Relaxed surfaces of Mo4N3 (Imm2)

Miller indices refer to the conventional cell with roughly a = 2.8 Å, b = 7.1 Å, c = 7.5 Å. A slab's termination, or an adsorbate's site, needn't be the most stable one. Unless it was free, the lattice is the bulk crystal's, which may come from another functional.

A (011) slab (24 Mo and 18 N atoms), relaxed in PBEsol with the first 18 atoms held:
42
Lattice="2.841 0 0 0 10.2563 0 0 0 29.9405" pbc="T T F"
N 0 4.772 12.41
N 1.421 9.9 12.41
N 1.421 2.371 13.049
N 0 7.499 13.049
Mo 0 0.791 13.532
Mo 1.421 5.919 13.532
Mo 0 3.517 14.133
Mo 1.421 8.646 14.133
N 0 1.867 15.482
N 1.421 6.995 15.482
Mo 1.421 0.295 15.935
Mo 0 5.423 15.935
Mo 1.421 3.051 16.565
Mo 0 8.179 16.565
N 1.421 5.058 17.53
N 0 10.187 17.53
N 0 2.657 18.169
N 1.421 7.785 18.169
N 0 9.781 7.525
N 0 2.162 8.065
N 1.421 7.081 8.056
Mo 1.421 0.62 8.381
Mo 0 5.736 8.554
Mo 0 8.404 8.859
Mo 1.421 3.259 8.96
N 1.421 1.596 10.34
N 0 6.664 10.382
Mo 0 10.238 10.815
Mo 1.421 5.136 10.875
Mo 0 2.752 11.43
Mo 1.421 7.905 11.421
Mo 1.421 1.071 18.638
Mo 0 6.206 18.663
Mo 0 8.939 19.25
Mo 1.421 3.823 19.266
N 0 7.318 20.624
N 1.421 2.047 20.665
Mo 0 0.541 20.95
Mo 1.421 5.81 21.12
Mo 0 3.356 21.452
Mo 1.421 8.57 21.549
N 0 5.035 22.303

A (011) slab (12 Mo and 9 N atoms), relaxed in PBEsol with the first 7 atoms held:
21
Lattice="2.841 0 0 1.4205 5.1282 0 0 0 28.9748" pbc="T T F"
N 2.841 4.772 12.41
N 1.421 2.371 13.049
Mo 2.841 0.791 13.532
Mo 2.841 3.517 14.133
N 2.841 1.867 15.482
Mo 1.421 0.295 15.935
Mo 1.421 3.051 16.565
N 1.42 4.664 7.558
N 2.841 2.11 8.084
Mo 1.42 0.632 8.395
Mo 1.421 3.289 8.916
N 1.42 1.567 10.38
Mo 0 0 10.841
Mo 2.841 2.761 11.437
N 1.421 5.053 17.531
N 2.841 2.648 18.154
Mo 1.421 1.074 18.646
Mo 1.42 3.812 19.259
N 1.421 2.153 20.682
Mo 2.841 0.579 20.956
Mo 2.841 3.423 21.528

A (001) slab (16 Mo and 12 N atoms), relaxed in PBEsol with the first 12 atoms held:
28
Lattice="2.841 0 0 0 7.0472 0 0 0 29.0086" pbc="T T F"
N 0 2.114 11.847
N 0 4.933 11.847
Mo 0 0 12.119
Mo 1.421 2.087 13.45
Mo 1.421 4.96 13.45
N 0 3.524 14.267
Mo 0 0 14.742
N 1.421 1.409 15.573
N 1.421 5.638 15.573
Mo 1.421 3.524 15.845
Mo 0 1.436 17.176
Mo 0 5.611 17.176
Mo 0 0 7.499
N 1.421 1.501 8.106
N 1.421 5.546 8.106
Mo 1.421 3.524 8.414
Mo 0 1.419 9.709
Mo 0 5.628 9.709
N 1.421 0 10.558
Mo 1.421 3.524 11.002
N 1.421 0 18.043
Mo 1.421 3.524 18.448
N 0 2.1 19.264
N 0 4.948 19.264
Mo 0 0 19.64
Mo 1.421 2.202 20.814
Mo 1.421 4.845 20.814
N 0 3.524 21.613

A (110) slab (32 Mo and 24 N atoms), relaxed in PBEsol:
56
Lattice="7.4518 0 0 0 7.5983 0 0 0 25.1199" pbc="T T F"
N 0.527 3.414 7.478
N 3.035 1.972 7.943
N 6.661 5.831 7.99
Mo 4.924 1.387 8.23
Mo 1.215 5.145 8.181
Mo 2.621 0.062 8.609
Mo 6.368 3.845 8.58
Mo 3.676 3.786 8.736
Mo 7.382 7.541 8.749
Mo 1.293 2.436 9.025
Mo 5.002 6.218 9.133
N 2.886 5.672 9.326
N 6.631 1.834 9.365
N 4.205 0.475 9.885
N 0.478 4.323 9.912
N 2.86 3.004 10.454
N 6.583 6.814 10.482
Mo 5.021 2.406 10.695
Mo 1.291 6.185 10.727
Mo 2.596 1.043 11.231
Mo 7.412 1.081 11.241
Mo 3.7 4.844 11.244
Mo 6.319 4.851 11.241
Mo 1.266 3.516 11.763
Mo 4.999 7.318 11.781
N 6.605 2.913 12.038
N 2.879 6.697 12.031
N 4.173 1.586 12.543
N 0.447 5.4 12.577
N 6.605 0.289 13.089
N 2.879 4.073 13.082
Mo 1.273 7.266 13.339
Mo 4.992 3.47 13.357
Mo 2.593 2.135 13.879
Mo 7.425 2.142 13.876
Mo 3.686 5.905 13.879
Mo 6.322 5.943 13.889
Mo 5.017 0.801 14.393
Mo 1.295 4.58 14.425
N 2.857 0.172 14.638
N 6.586 3.982 14.666
N 4.204 2.663 15.208
N 0.479 6.511 15.235
N 6.612 1.314 15.794
N 2.905 5.152 15.755
Mo 1.276 0.768 15.987
Mo 5.019 4.55 16.095
Mo 7.401 3.2 16.384
Mo 3.656 7.043 16.37
Mo 2.642 3.141 16.54
Mo 6.347 6.924 16.511
Mo 4.941 1.841 16.939
Mo 1.198 5.599 16.889
N 2.935 1.155 17.13
N 6.761 5.014 17.177
N 4.253 3.572 17.642

A (121) slab (20 Mo and 15 N atoms), relaxed in PBEsol with the first 10 atoms held:
35
Lattice="5.3213 0 0 -0.862 6.6118 0 0 0 24.2558" pbc="T T F"
N 2.66 2.676 10.605
Mo 0.311 5.174 11.531
Mo 2.939 6.1 11.714
N 1.899 0.462 12.142
Mo 1.14 2.504 12.105
N 4.527 1.417 12.301
Mo 3.796 3.457 12.277
N 1.902 4.408 12.725
Mo 0.415 0.294 13.651
Mo 3.042 1.221 13.834
Mo 1.859 1.756 7.354
Mo 4.513 2.673 7.652
N 2.579 3.664 7.878
N -0.159 4.614 8.037
Mo 1.745 5.662 7.962
Mo 0.025 0.055 8.117
N 3.433 0.935 8.402
Mo 1.089 3.439 9.38
Mo 3.695 4.39 9.572
Mo 1.917 0.793 9.956
N 1.799 5.336 9.991
Mo 4.557 1.682 10.131
N 4.417 6.277 10.213
Mo 0.379 4.22 14.227
N 1.149 2.215 14.279
Mo 3.045 5.149 14.364
N 3.772 3.121 14.45
N 1.152 6.1 14.786
Mo -0.258 2.048 15.827
Mo 2.267 3 15.954
Mo -0.386 5.924 16.242
Mo 3.118 0.268 16.336
N 0.415 3.945 16.283
N 3.094 4.963 16.419
N 1.391 1.168 16.765
